Relaxed point defects in MgCdS2 (P-4m2)

Each is one defect in a periodic cell, named by the atoms that it adds and removes. Nearby atoms may have rearranged, and its site needn't be the most stable one. Unless it was free, the lattice is the bulk crystal's, which may come from another functional.

Cu in place of one Cd atom (Cd23CuMg24S48, atomic moments summing to 0.8 μB), relaxed in r2SCAN:
96
Lattice="8.1734 0 -11.4868 4.0867 12.2601 -5.7434 8.1734 4.0867 11.4868" pbc="T T T"
Cd 10.216 6.131 -14.355
S 10.235 12.278 -12.856
S 14.362 12.458 -12.936
S 10.213 8.179 -12.847
Mg 8.184 4.081 -11.475
Mg 8.174 8.174 -11.488
Mg 12.256 8.175 -11.491
Mg 12.304 12.32 -11.536
Mg 8.216 0.065 -11.44
S 12.276 10.253 -10.173
S 8.163 6.131 -10.132
S 12.249 6.123 -10.124
S 8.179 10.223 -10.14
S 16.356 14.303 -10.1
S 8.354 2.105 -10.034
Cu 10.215 2.043 -8.609
Cd 6.215 2.069 -8.638
Cd 10.198 6.034 -8.605
Cd 10.229 10.209 -8.626
Cd 14.296 10.227 -8.624
S 10.157 3.897 -7.188
S 6.12 4.098 -7.1
S 10.221 8.125 -7.124
S 6.124 8.185 -7.102
S 14.296 8.178 -7.115
S 6.126 12.267 -7.111
S 10.203 12.253 -7.086
S 14.296 12.258 -7.089
Mg 12.21 4.027 -5.791
Mg 8.165 4.069 -5.756
Mg 8.173 8.161 -5.756
Mg 12.259 8.153 -5.751
Mg 4.088 8.19 -5.734
Mg 12.251 12.25 -5.734
Mg 8.149 12.254 -5.732
Mg 16.345 12.257 -5.74
S 4.082 2.049 -4.396
S 8.163 2.052 -4.365
S 4.087 6.136 -4.385
S 8.171 6.116 -4.39
S 12.238 6.084 -4.428
S 4.093 10.247 -4.381
S 8.177 10.199 -4.391
S 12.259 10.196 -4.388
S 16.345 10.212 -4.386
S 12.205 14.298 -4.379
S 16.33 14.301 -4.385
Cd 6.113 2.045 -2.859
Cd 10.213 2.046 -2.855
Cd 6.123 6.138 -2.852
Cd 10.216 6.12 -2.877
Cd 14.287 6.121 -2.889
Cd 10.215 10.211 -2.871
Cd 14.304 10.204 -2.865
Cd 6.141 10.312 -2.867
Cd 14.275 14.302 -2.878
Cd 18.383 14.311 -2.872
S 2.033 4.083 -1.368
S 6.13 8.229 -1.369
S 10.224 8.164 -1.361
S 14.309 8.154 -1.352
S 10.228 12.254 -1.359
S 14.305 12.258 -1.36
S 6.089 4.082 -1.316
S 10.215 4.09 -1.339
S 14.334 4.116 -1.319
Mg 8.161 4.086 0.008
Mg 12.269 4.092 0.009
Mg 8.176 8.188 -0.011
Mg 12.265 8.173 0.002
Mg 8.184 12.297 -0.016
Mg 12.264 12.265 -0.002
Mg 4.029 4.038 0.052
S 8.178 6.143 1.348
S 8.156 10.243 1.33
S 3.9 1.983 1.443
S 12.301 6.135 1.364
S 12.253 10.222 1.351
S 12.256 14.307 1.354
Cd 6.036 2.026 2.853
Cd 6.13 6.126 2.867
Cd 10.234 6.136 2.861
Cd 10.203 10.23 2.859
Cd 14.295 10.228 2.871
Cd 10.232 14.327 2.898
Cd 14.305 14.311 2.864
S 6.107 4.078 4.375
S 10.213 4.09 4.379
S 10.208 8.185 4.376
S 10.217 12.265 4.393
Mg 8.16 4.082 5.727
Mg 12.27 4.094 5.728
Mg 8.166 8.176 5.733
Mg 12.251 8.182 5.737
S 8.157 6.128 7.08
Cd 10.203 6.132 8.597

Ag in place of one Cd atom (AgCd11Mg12S24, charge +1), loosely relaxed in r2SCAN:
48
Lattice="-4.0867 -8.1734 -5.7434 4.0867 -8.1734 5.7434 -8.1734 4.0867 5.7434" pbc="T T T"
Cd -2.006 -10.274 -2.813
Cd -6.561 -6.073 -2.469
Ag -2.011 -6.104 -2.072
S -1.945 -12.324 -1.29
S -6.148 -8.209 -1.307
S -2.016 -8.345 -1.232
S -6.216 -3.958 -1.233
S -2.048 -3.872 -1.208
Mg -12.094 -4.151 -0.079
Mg -8.399 -4.059 -0.079
Mg -4.032 -12.246 -0.026
Mg -4.058 -8.18 0.022
Mg -4.091 -4.061 0.034
Mg -8.195 -8.165 0.074
Mg -0.007 -8.2 0.076
Mg -0.027 -4.073 0.085
S -9.174 -2.006 1.116
S -4.083 -10.238 1.338
S -8.235 -6.058 1.287
S -4.031 -6.112 1.322
S 0.051 -10.264 1.396
S 0.015 -6.141 1.4
S -4.143 -2.021 1.412
S 0.057 -2.006 1.402
Cd -6.137 -6.012 2.678
Cd -6.17 -10.243 2.76
Cd -2.04 -10.194 2.816
Cd -2.005 -2.055 2.844
Cd -2.033 -6.163 2.907
Cd 2.062 -6.15 2.901
Cd -5.777 -2.037 3.261
S -6.15 -12.381 4.12
S -6.157 -8.088 4.092
S -2.067 -8.222 4.439
S -6.146 -4.158 4.419
S -2.012 -4.089 4.387
S -6.153 0.076 4.433
S 2.12 -8.143 4.467
Mg -4.255 -8.16 5.554
Mg 0.03 -8.204 5.728
Mg -7.992 -8.115 5.655
Mg -4.056 -4.155 5.731
S -7.216 -10.212 6.852
S -4.138 -6.219 7.01
S -4.147 -2.09 7.031
S 0.096 -6.147 7.059
Cd -2.068 -6.26 8.408
Cd -6.086 -6.077 8.638

Ag in place of one Cd atom (AgCd11Mg12S24, charge +3), relaxed in r2SCAN:
48
Lattice="-4.0867 -8.1734 -5.7434 4.0867 -8.1734 5.7434 -8.1734 4.0867 5.7434" pbc="T T T"
S -2.765 -6.899 -2.799
Cd -6.6 -6.127 -2.575
S -2.142 -8.259 -1.416
S -6.198 -8.231 -1.379
S -6.201 -4.028 -1.364
S -2.068 -12.295 -1.337
S -2.071 -3.823 -1.228
Mg -4.232 -8.153 0.038
Mg -8.259 -4.132 -0.005
Mg -4.19 -4.12 -0.004
Mg 0.013 -4.028 0.09
S -8.007 -2.015 1.2
S -4.128 -10.21 1.293
S -0.1 -10.099 1.322
S -8.175 -6.188 1.286
S -4.073 -6.131 1.313
S -4.085 -2.067 1.305
S -0.04 -6.072 1.355
S -0.035 -2.009 1.435
Cd -6.199 -10.235 2.745
Cd -10.186 -6.313 2.75
Cd -2.16 -10.178 2.843
Cd 1.934 -10.045 2.819
Cd -6.113 -6.153 2.78
Cd -2.071 -6.117 2.867
Cd -6.033 -2.077 2.881
Cd -2.13 -2.122 2.882
Ag -9.311 -1.094 2.878
S -6.131 -12.252 4.304
S -6.128 -8.219 4.309
S -2.012 -8.165 4.34
S -6.178 -4.135 4.327
S -6.228 0.009 4.329
S 2.024 -8.089 4.416
S -2.091 -4.118 4.4
Mg -8.154 -7.688 5.394
Mg -8.155 3.717 5.471
Mg -4.064 -8.113 5.593
Mg -0.027 -8.195 5.742
Mg -4.143 -4.148 5.705
Mg -0.055 -4.071 5.72
Mg -4.173 -0.08 5.704
Mg -8.1 -3.959 5.764
S -0.022 -6.129 7.045
S -4.163 -2.103 7.036
S -4.188 -6.193 7.092
Cd -2.097 -6.14 8.517
Cd -6.144 -2.032 8.569

Ag in place of one Cd atom (AgCd11Mg12S24, charge +2, atomic moments summing to 0.7 μB), loosely relaxed in r2SCAN:
48
Lattice="-4.0867 -8.1734 -5.7434 4.0867 -8.1734 5.7434 -8.1734 4.0867 5.7434" pbc="T T T"
Cd -2.003 -10.205 -2.817
Cd -6.538 -6.09 -2.501
Ag -1.695 -5.92 -2.308
S -1.963 -12.276 -1.332
S -6.121 -8.199 -1.304
S -1.939 -8.145 -1.321
S -6.252 -3.966 -1.243
S -2.078 -3.934 -1.089
Mg -8.437 -4.182 -0.14
Mg -4.032 -12.232 -0.029
Mg -4.021 -8.11 -0.016
Mg -8.167 -8.174 0.086
Mg 0.037 -8.183 0.111
Mg -4.194 -4.033 0.104
Mg 0.016 -4.07 0.17
S -9.366 -2.122 1.053
S -4.037 -10.185 1.274
S -8.213 -6.08 1.322
S -4.006 -6.094 1.337
S 0.026 -10.272 1.392
S 0.015 -6.146 1.437
S 0.046 -1.985 1.43
S -4.148 -2 1.451
Cd -6.125 -10.24 2.701
Cd -6.102 -6.027 2.696
Cd -2.061 -10.194 2.828
Cd 2.035 -10.22 2.916
Cd -2.03 -6.163 2.95
Cd -2.015 -2.072 2.885
Cd -5.721 -2.055 3.35
S -6.191 -12.383 4.078
S -6.122 -8.121 4.098
S 2.062 -8.187 4.444
S -2.027 -4.101 4.425
S -2.08 -8.237 4.459
S -6.124 -4.195 4.453
S -6.151 0.075 4.471
Mg -4.241 -8.154 5.57
Mg -8.013 -8.062 5.589
Mg -8.066 3.958 5.605
Mg 0 -8.198 5.756
Mg -4.053 -4.199 5.79
S -7.375 -10.224 6.74
S 0.099 -6.13 7.05
S -4.139 -2.101 7.036
S -4.161 -6.277 7.076
Cd -2.045 -6.296 8.414
Cd -6.092 -2.06 8.646

Ag in place of one Cd atom (AgCd23Mg24S48, charge -1), relaxed in r2SCAN:
96
Lattice="8.1734 0 -11.4868 4.0867 12.2601 -5.7434 8.1734 4.0867 11.4868" pbc="T T T"
Cd 10.217 6.131 -14.352
Cd 10.234 10.235 -14.355
S 10.219 8.182 -12.842
S 10.212 12.269 -12.833
S 14.306 12.257 -12.813
Mg 8.177 0.023 -11.457
Mg 8.177 4.063 -11.458
Mg 8.18 8.168 -11.482
Mg 12.265 8.172 -11.483
Mg 12.287 12.264 -11.507
S 8.167 2.043 -10.152
S 8.183 6.136 -10.132
S 12.249 6.135 -10.134
S 8.17 10.217 -10.137
S 12.25 10.215 -10.132
S 16.352 14.3 -10.127
Cd 6.182 2.045 -8.641
Ag 10.215 2.04 -8.617
Cd 6.147 6.116 -8.612
Cd 10.219 6.075 -8.578
Cd 6.133 10.218 -8.608
Cd 10.216 10.212 -8.611
Cd 14.297 10.218 -8.627
S 6.126 4.081 -7.089
S 10.222 4.088 -7.07
S 6.132 8.167 -7.096
S 10.216 8.174 -7.096
S 14.302 8.175 -7.098
S 6.13 12.253 -7.095
S 10.215 12.253 -7.097
S 14.303 12.261 -7.098
Mg 8.202 4.082 -5.764
Mg 12.239 4.085 -5.759
Mg 4.092 0.004 -5.742
Mg 4.092 4.082 -5.741
Mg 4.093 8.177 -5.736
Mg 8.179 8.172 -5.738
Mg 12.255 8.17 -5.741
Mg 8.172 12.283 -5.716
Mg 12.255 12.266 -5.743
Mg 16.346 12.264 -5.745
S 4.082 2.043 -4.382
S 8.162 2.043 -4.382
S 4.084 6.128 -4.391
S 8.166 6.129 -4.387
S 12.274 6.133 -4.378
S 4.096 10.21 -4.388
S 8.165 10.21 -4.391
S 12.255 10.219 -4.39
S 16.344 10.22 -4.392
S 12.264 14.303 -4.384
S 16.352 14.304 -4.386
Cd 2.044 2.044 -2.851
Cd 6.131 2.044 -2.858
Cd 10.213 2.045 -2.886
Cd 6.131 6.136 -2.867
Cd 10.216 6.131 -2.882
Cd 14.308 6.131 -2.851
Cd 10.2 10.23 -2.871
Cd 14.297 10.219 -2.872
Cd 14.301 14.307 -2.872
Cd 6.132 10.271 -2.836
S 2.043 4.097 -1.353
S 6.13 4.095 -1.353
S 10.217 4.087 -1.354
S 6.129 8.174 -1.353
S 10.216 8.175 -1.355
S 14.304 8.187 -1.351
S 14.309 12.264 -1.35
S 14.305 4.077 -1.348
S 10.223 12.267 -1.35
Mg 4.085 4.062 0.026
Mg 8.17 4.082 0.002
Mg 12.261 4.091 0.003
Mg 8.169 8.174 0
Mg 12.26 8.169 0.002
Mg 8.151 12.26 -0.019
Mg 12.258 12.258 -0.004
S 4.09 2.043 1.332
S 8.165 6.129 1.358
S 12.252 6.13 1.361
S 8.183 10.212 1.363
S 12.267 10.216 1.358
S 12.264 14.298 1.355
Cd 6.072 2.045 2.844
Cd 6.11 6.117 2.873
Cd 10.212 6.129 2.871
Cd 10.222 10.214 2.875
Cd 10.212 14.304 2.873
S 6.135 4.082 4.395
S 10.216 4.089 4.399
S 10.215 8.17 4.399
S 10.222 12.257 4.397
Mg 8.167 4.085 5.746
Mg 8.167 8.171 5.747
S 8.176 6.129 7.103

Ag in place of one Cd atom (AgCd23Mg24S48, atomic moments summing to 0.7 μB), relaxed in r2SCAN:
96
Lattice="8.1734 0 -11.4868 4.0867 12.2601 -5.7434 8.1734 4.0867 11.4868" pbc="T T T"
Cd 10.222 10.225 -14.363
S 10.219 8.177 -12.854
S 10.24 12.277 -12.857
S 14.377 12.307 -12.821
Mg 8.182 8.176 -11.494
Mg 12.253 8.166 -11.488
Mg 12.288 12.294 -11.504
S 8.22 2.107 -10.151
S 12.277 10.228 -10.157
S 8.168 6.138 -10.138
S 12.248 6.115 -10.128
S 8.182 10.222 -10.147
S 16.361 14.301 -10.1
Ag 10.213 2.041 -8.602
Cd 6.178 2.065 -8.639
Cd 6.13 6.13 -8.616
Cd 10.2 6.068 -8.608
Cd 10.23 10.201 -8.636
Cd 14.301 10.221 -8.616
S 10.156 4.04 -7.074
S 6.119 4.093 -7.098
S 10.222 8.145 -7.116
S 6.131 8.178 -7.105
S 14.296 8.17 -7.11
S 10.228 12.241 -7.115
S 6.135 12.256 -7.123
S 14.302 12.26 -7.091
Mg 4.102 0.006 -5.762
Mg 12.233 4.055 -5.75
Mg 8.175 8.159 -5.754
Mg 8.177 12.221 -5.776
Mg 8.137 4.091 -5.716
Mg 4.096 8.188 -5.738
Mg 12.259 8.161 -5.749
Mg 12.257 12.255 -5.742
Mg 16.35 12.259 -5.744
S 4.086 2.045 -4.398
S 8.166 2.048 -4.367
S 4.089 6.135 -4.394
S 8.157 6.136 -4.367
S 12.248 6.11 -4.402
S 4.102 10.244 -4.387
S 8.18 10.196 -4.397
S 12.254 10.207 -4.397
S 16.346 10.214 -4.395
S 12.237 14.299 -4.385
S 16.342 14.302 -4.388
Cd 6.117 2.042 -2.865
Cd 10.216 2.045 -2.86
Cd 10.213 6.125 -2.869
Cd 14.297 6.13 -2.88
Cd 10.217 10.212 -2.872
Cd 14.3 10.221 -2.884
Cd 6.147 10.271 -2.869
Cd 10.163 14.282 -2.884
Cd 14.292 14.303 -2.877
Cd 6.112 6.142 -2.85
S 2.037 4.087 -1.38
S 6.127 8.204 -1.353
S 10.218 8.17 -1.354
S 14.29 8.181 -1.373
S 10.238 12.252 -1.353
S 14.314 12.259 -1.362
S 6.104 4.085 -1.336
S 10.212 4.088 -1.343
S 14.317 4.103 -1.341
Mg 0.029 0.041 0.007
Mg 4.047 4.052 0.018
Mg 8.162 4.084 0.004
Mg 12.265 4.088 0.003
Mg 8.175 8.181 -0.002
Mg 12.261 8.175 0
Mg 16.34 8.201 -0.03
Mg 8.222 12.264 0.031
Mg 12.277 12.258 -0.003
S 4.037 1.971 1.337
S 8.169 6.134 1.349
S 12.26 14.302 1.347
S 12.272 6.132 1.356
S 8.178 10.214 1.366
S 12.261 10.219 1.354
Cd 6.123 6.119 2.869
Cd 10.22 6.133 2.864
Cd 10.223 10.22 2.877
Cd 10.236 14.314 2.891
Cd 14.31 14.3 2.854
S 6.108 4.072 4.381
S 10.218 4.089 4.382
S 10.21 8.174 4.385
S 10.225 12.263 4.395
Mg 8.165 4.081 5.727
Mg 8.165 8.173 5.733
Mg 12.252 8.177 5.738
S 8.16 6.126 7.08
Cd 10.208 6.13 8.594
Cd 10.218 10.22 8.606

K in place of one Cd atom (Cd11KMg12S24, charge +1), loosely relaxed in r2SCAN:
48
Lattice="-4.0867 -8.1734 -5.7434 4.0867 -8.1734 5.7434 -8.1734 4.0867 5.7434" pbc="T T T"
Cd -1.961 -10.224 -2.692
Cd -6.564 -6.125 -2.51
K -1.59 -6.047 -2.163
S -1.954 -12.361 -1.288
S -6.174 -8.215 -1.268
S -6.197 -4.009 -1.284
S -2.01 -8.558 -0.894
S -2.049 -3.556 -0.851
Mg -8.411 -4.14 -0.238
Mg -4.046 -12.266 -0.037
Mg -4.126 -8.265 0.126
Mg -8.225 -8.137 0.091
Mg -4.163 -3.982 0.112
Mg 0.056 -8.315 0.231
Mg 0.016 -3.902 0.268
S -4.039 -6.1 1.277
S 0.024 -6.116 1.336
S -8.294 -6.018 1.282
S -4.162 -10.328 1.413
S 0.129 -10.387 1.499
S -4.251 -1.961 1.498
S 0.095 -1.851 1.563
Cd -6.16 -5.942 2.593
Cd -6.257 -10.28 2.805
Cd -2.048 -10.231 2.766
Cd -2.02 -6.146 2.838
Cd -2.063 -2.045 2.845
Cd -5.796 -2.018 3.4
S -6.22 -12.48 4.044
S -6.204 -8.031 3.974
S -2.035 -8.22 4.347
S 2.118 -8.083 4.443
S -6.179 -4.184 4.438
S -2.026 -4.105 4.361
S -6.212 0.121 4.479
Mg -4.249 -8.105 5.368
Mg -7.985 -8.095 5.593
Mg 0.032 -8.235 5.692
Mg -4.06 -4.182 5.72
S -5.025 -10.187 6.494
S -7.134 -10.207 6.66
S -4.167 -6.273 6.964
S 0.096 -6.185 7.026
S -4.171 -2.097 6.983
Cd -2.076 -6.343 8.322
Cd -6.121 -2.045 8.605
Cd -6.012 -6.1 8.718
Mg -3.938 -4.166 11.373

K in place of one Cd atom (Cd11KMg12S24, charge +3, atomic moments summing to 1.3 μB), relaxed in r2SCAN:
48
Lattice="-4.0867 -8.1734 -5.7434 4.0867 -8.1734 5.7434 -8.1734 4.0867 5.7434" pbc="T T T"
S -4.171 -7.222 -3.591
Cd -6.471 -6.291 -2.588
S -2.898 -7.855 -2.187
S -6.112 -4.139 -1.411
S -2.061 -12.051 -1.344
S -6.371 -8.368 -1.219
S -2.106 -3.864 -1.19
Mg -4.323 -8.148 0.003
Mg -8.091 -4.157 0.016
Mg -4.167 -4.097 0.03
Mg -4.079 -12.22 0.057
S -7.828 -2.052 1.197
S -4.048 -10.156 1.329
S -3.996 -6.153 1.304
S -0.159 -2.264 1.317
S 0.1 -10.231 1.432
S 0.067 -6.097 1.445
S -4.108 -2.058 1.357
S -8.115 -6.158 1.458
Cd -10.323 -6.177 2.608
Cd -5.955 -6.182 2.835
Cd -6.085 -10.269 2.861
Cd -2.058 -10.252 2.854
Cd -2.012 -6.143 2.88
Cd -2.138 -2.172 2.935
Cd 2.104 -5.979 2.987
Cd -6.088 -2.034 2.984
Cd 2.156 -10.011 3.066
S -1.867 -8.203 4.305
S -6.049 -12.277 4.432
S -5.996 -8.221 4.411
S -6.031 -4.154 4.384
S -2 -4.169 4.441
S -6.143 0.017 4.418
S 2.135 -7.983 4.531
Mg -8.085 -7.351 5.114
Mg -3.835 -8.127 5.656
Mg -8.195 -0.149 5.669
Mg -8.069 3.772 5.673
Mg 0.05 -8.169 5.792
Mg -3.998 -4.142 5.792
Mg -4.229 -0.08 5.913
Mg -7.564 -4.042 6.183
S -4.108 -6.186 7.146
S 0.012 -6.115 7.099
S -4.1 -2.134 7.198
K -6.409 -9.022 7.562
Cd -2.034 -6.134 8.609

K in place of one Cd atom (Cd11KMg12S24, charge +2, atomic moments summing to 0.7 μB), relaxed in r2SCAN:
48
Lattice="-4.0867 -8.1734 -5.7434 4.0867 -8.1734 5.7434 -8.1734 4.0867 5.7434" pbc="T T T"
Cd -6.568 -6.11 -2.51
K -1.437 -6.084 -2.001
S -1.948 -12.383 -1.29
S -6.19 -8.205 -1.272
S -6.215 -4.005 -1.265
S -2.027 -8.669 -0.886
S -2.048 -3.505 -0.886
Mg -8.42 -4.119 -0.205
Mg -4.182 -8.238 0.128
Mg -8.243 -8.144 0.075
Mg -4.192 -3.976 0.112
Mg 0.091 -8.34 0.25
Mg 0.046 -3.877 0.279
S -4.021 -6.09 1.266
S -0.004 -6.118 1.306
S -8.276 -6.032 1.279
S -4.131 -10.313 1.386
S 0.095 -10.404 1.497
S -4.21 -1.955 1.479
S 0.082 -1.834 1.553
Cd -6.145 -5.974 2.607
Cd -6.245 -10.27 2.773
Cd -2.06 -10.234 2.812
Cd -2.027 -6.154 2.858
Cd -2.056 -2.039 2.873
Cd -10.126 -6.205 2.984
Cd -5.772 -2.018 3.368
S -6.199 -8.057 3.998
S -6.215 -12.44 4.058
S -2.042 -8.217 4.359
S -6.197 -4.18 4.416
S -2.023 -4.104 4.356
S 2.118 -8.099 4.451
S -6.229 0.119 4.456
Mg -4.251 -8.126 5.4
Mg -7.968 -8.15 5.628
Mg -8.004 -12.277 5.661
Mg 0.014 -8.212 5.701
Mg -4.067 -4.176 5.697
Mg 0.03 -4.097 5.701
S -5.008 -10.183 6.594
S -7.112 -10.203 6.815
S -4.155 -6.256 6.953
S 0.093 -6.168 7.031
S -4.176 -2.101 6.975
Cd -2.075 -6.304 8.335
Cd -6.007 -6.064 8.645
Cd -6.13 -2.064 8.575

Li in place of one Mg atom (Cd12LiMg11S24, charge +1), relaxed in r2SCAN:
48
Lattice="-4.0867 -8.1734 -5.7434 4.0867 -8.1734 5.7434 -8.1734 4.0867 5.7434" pbc="T T T"
Cd -6.325 -6.166 -2.906
S -2.191 -12.073 -1.425
S -6.129 -8.169 -1.383
S -6.049 -4.137 -1.413
S -2.027 -8.224 -1.317
S -1.997 -4.11 -1.313
Mg -4.171 -12.18 0.012
Mg -8.151 -8.187 0.002
Mg -4.113 -8.122 -0.001
Mg -8.09 -4.125 -0.048
Mg -4.085 -4.099 0.021
S -0.688 -14.595 0.721
S -0.062 -10.371 1.332
S -8.122 -6.132 1.337
S -0.031 -2.134 1.339
S -8.099 -2.037 1.3
S -4.029 -2.021 1.304
S -4.105 -10.144 1.359
S 0.024 -6.245 1.402
S -4.066 -6.115 1.379
Cd -10.236 -6.044 2.711
Cd -6.026 -2.055 2.845
Cd -6.124 -10.238 2.898
Cd -2.102 -10.237 2.888
Cd -6.115 -6.154 2.889
Cd -2.032 -6.114 2.901
Cd 2.053 -5.957 2.889
Cd -2.003 -2.06 2.868
Cd -9.691 -2.119 3.16
S -6.025 -12.221 4.415
S -6.133 -8.183 4.437
S -1.934 -8.189 4.377
S -6.153 -4.09 4.381
S -2.109 -4.076 4.4
S -6.125 -0.057 4.407
S 2.328 -7.505 5.003
Mg -8.315 -8.213 5.529
Mg -4.007 -8.158 5.673
Li -7.878 3.767 5.719
Mg -8.141 -4.191 5.786
Mg -4.131 -4.05 5.754
Mg -8.098 -0.077 5.841
Mg -0.002 -8.052 5.888
S -4.048 -6.133 7.076
S -0.203 -6.016 7.144
S -4.094 -2.034 7.136
Cd -6.118 -6.634 8.265
Cd -2.122 -6.101 8.779

Li in place of one Mg atom (Cd12LiMg11S24, charge +2, atomic moments summing to 0.7 μB), relaxed in r2SCAN:
48
Lattice="-4.0867 -8.1734 -5.7434 4.0867 -8.1734 5.7434 -8.1734 4.0867 5.7434" pbc="T T T"
Cd -6.348 -6.171 -2.833
S -2.192 -12.101 -1.428
S -6.126 -8.186 -1.375
S -6.051 -4.124 -1.403
S -2.031 -8.235 -1.319
S -2 -4.103 -1.308
Mg 0.026 -8.28 0.038
Mg -8.146 -8.189 0.005
Mg -4.105 -8.121 -0.003
Mg -8.079 -4.125 -0.025
Mg -4.083 -4.106 0.023
Mg 0.064 -4.153 0.093
S -0.725 -14.573 0.711
S -0.064 -10.373 1.322
S -4.085 -10.149 1.35
S -8.124 -6.14 1.343
S -0.04 -2.115 1.338
S -8.104 -2.035 1.304
S -4.037 -2.041 1.329
S 0.019 -6.24 1.395
S -4.062 -6.12 1.379
Cd -10.234 -6.044 2.713
Cd -6.094 -10.236 2.878
Cd -2.092 -10.235 2.886
Cd -6.104 -6.15 2.877
Cd -2.033 -6.12 2.896
Cd -6.041 -2.06 2.857
Cd -2.01 -2.073 2.874
Cd -9.671 -2.117 3.186
S -6.02 -12.217 4.41
S -6.106 -8.189 4.417
S -1.926 -8.189 4.377
S -6.16 -4.096 4.382
S -2.111 -4.088 4.395
S -6.125 -0.048 4.416
S 2.279 -7.417 5.041
Mg -8.278 -8.168 5.489
Mg -3.993 -8.165 5.676
Mg -4.133 -4.065 5.741
Mg -0.1 -4.004 5.745
Li -7.871 3.762 5.71
Mg -0.065 -8.09 5.94
S -4.047 -6.136 7.074
S -4.066 -2.046 7.127
S -0.182 -6.009 7.154
Cd -6.121 -6.659 8.249
Cd -6.105 -1.84 8.551
Cd -2.133 -6.115 8.763

Li in place of one Mg atom (Cd24LiMg23S48, charge -1), relaxed in r2SCAN:
96
Lattice="8.1734 0 -11.4868 4.0867 12.2601 -5.7434 8.1734 4.0867 11.4868" pbc="T T T"
Cd 10.221 6.136 -14.354
Cd 10.266 10.226 -14.392
S 10.212 8.182 -12.839
S 10.212 12.263 -12.845
S 14.307 12.259 -12.846
Mg 8.176 4.063 -11.471
Mg 8.174 8.179 -11.488
Mg 12.257 8.173 -11.493
Mg 12.26 12.262 -11.504
S 8.173 2.045 -10.156
S 8.17 6.137 -10.14
S 12.256 6.129 -10.132
S 8.163 10.217 -10.138
S 12.256 10.219 -10.135
S 16.354 14.296 -10.135
Cd 6.18 2.04 -8.652
Cd 10.164 2.039 -8.65
Cd 6.133 6.13 -8.61
Cd 10.204 6.121 -8.614
Cd 10.201 10.224 -8.622
Cd 14.3 10.222 -8.62
Cd 6.124 10.267 -8.578
S 6.126 4.082 -7.097
S 10.221 4.083 -7.094
S 6.132 8.172 -7.104
S 10.215 8.176 -7.101
S 14.302 8.179 -7.097
S 6.134 12.262 -7.076
S 10.227 12.262 -7.096
S 14.307 12.263 -7.097
Mg 8.172 4.086 -5.75
Mg 8.152 12.26 -5.761
Mg 4.093 0.002 -5.745
Mg 4.087 4.083 -5.746
Mg 12.258 4.084 -5.736
Mg 4.09 8.197 -5.727
Mg 8.166 8.179 -5.744
Mg 12.256 8.171 -5.742
Li 4.092 12.26 -5.741
Mg 12.263 12.263 -5.742
Mg 16.357 12.27 -5.742
S 4.077 2.046 -4.395
S 8.171 2.042 -4.389
S 4.083 6.123 -4.396
S 8.172 6.129 -4.388
S 12.266 6.134 -4.391
S 4.085 10.215 -4.411
S 8.173 10.215 -4.386
S 12.262 10.218 -4.391
S 16.347 10.222 -4.393
S 12.258 14.305 -4.384
S 16.344 14.303 -4.383
Cd 6.117 2.039 -2.879
Cd 10.224 2.05 -2.878
Cd 6.119 6.138 -2.873
Cd 10.224 6.125 -2.875
Cd 6.078 10.222 -2.909
Cd 10.208 10.216 -2.875
Cd 14.307 10.21 -2.867
Cd 14.311 14.309 -2.869
Cd 2.038 1.997 -2.835
Cd 14.309 6.079 -2.832
S 2.043 4.093 -1.36
S 6.124 4.087 -1.356
S 10.22 8.171 -1.351
S 14.305 8.175 -1.357
S 14.299 12.261 -1.352
S 10.207 4.086 -1.35
S 14.302 4.086 -1.329
S 6.133 8.177 -1.35
S 10.22 12.257 -1.349
Mg 4.076 4.079 -0.001
Mg 8.167 4.085 -0.002
Mg 12.283 4.084 -0.016
Mg 8.172 8.17 -0.003
Mg 12.27 8.162 0
Mg 8.165 12.261 -0.007
Mg 12.26 12.264 0.012
S 12.26 10.21 1.35
S 4.086 2.043 1.358
S 8.17 6.127 1.357
S 12.256 6.127 1.359
S 8.174 10.214 1.35
S 12.259 14.297 1.359
Cd 6.117 2.043 2.874
Cd 6.124 6.128 2.875
Cd 10.225 6.127 2.874
Cd 10.22 10.224 2.875
Cd 10.222 14.353 2.91
S 6.133 4.087 4.397
S 10.21 4.088 4.399
S 10.21 8.174 4.39
S 10.218 12.259 4.387
Mg 8.173 4.086 5.766
Mg 8.172 8.168 5.755
S 8.172 6.135 7.103

Na in place of one Mg atom (Cd12Mg11NaS24, charge +1), relaxed in r2SCAN:
48
Lattice="-4.0867 -8.1734 -5.7434 4.0867 -8.1734 5.7434 -8.1734 4.0867 5.7434" pbc="T T T"
Cd -6.351 -6.146 -2.915
S -2.175 -12.072 -1.386
S -6.154 -8.139 -1.373
S -5.97 -4.133 -1.43
S -2.034 -8.199 -1.337
S -1.978 -4.111 -1.304
Mg -7.995 -4.095 -0.065
Mg -4.178 -12.174 0.01
Mg 0.014 -8.311 0.03
Mg -8.175 -8.151 0.005
Mg -4.115 -8.084 -0.028
Mg -4.047 -4.088 0.04
Mg 0.065 -4.258 0.125
S -0.728 -14.582 0.72
S -0.069 -10.384 1.335
S -4.08 -10.108 1.303
S -8.138 -6.092 1.333
S -8.096 -2.017 1.29
S -4.04 -2.013 1.322
S 0.013 -6.321 1.426
S -4.069 -6.103 1.388
S -0.076 -2.375 1.535
Cd -6.11 -10.151 2.817
Cd -10.222 -6.061 2.754
Cd -2.122 -10.238 2.878
Cd -6.125 -6.129 2.884
Cd -2.041 -6.113 2.919
Cd 2.029 -5.923 2.893
Cd -6.041 -2.029 2.856
Cd -2.083 -2.072 2.96
Cd -9.692 -2.103 3.138
S -5.776 -12.172 4.22
S -6.139 -8.161 4.425
S -1.956 -8.2 4.378
S -6.169 -4.071 4.381
S -6.152 -0.026 4.416
S -2.149 -4.108 4.455
S 2.278 -7.47 4.987
Mg -8.304 -8.229 5.546
Mg -4.022 -8.139 5.67
Na -7.751 3.6 5.681
Mg -4.169 -4.041 5.785
Mg -0.016 -8.067 5.868
S -4.076 -6.125 7.095
S -0.199 -6.032 7.102
S -4.121 -2 7.129
Cd -6.141 -6.625 8.289
Cd -2.1 -6.108 8.725
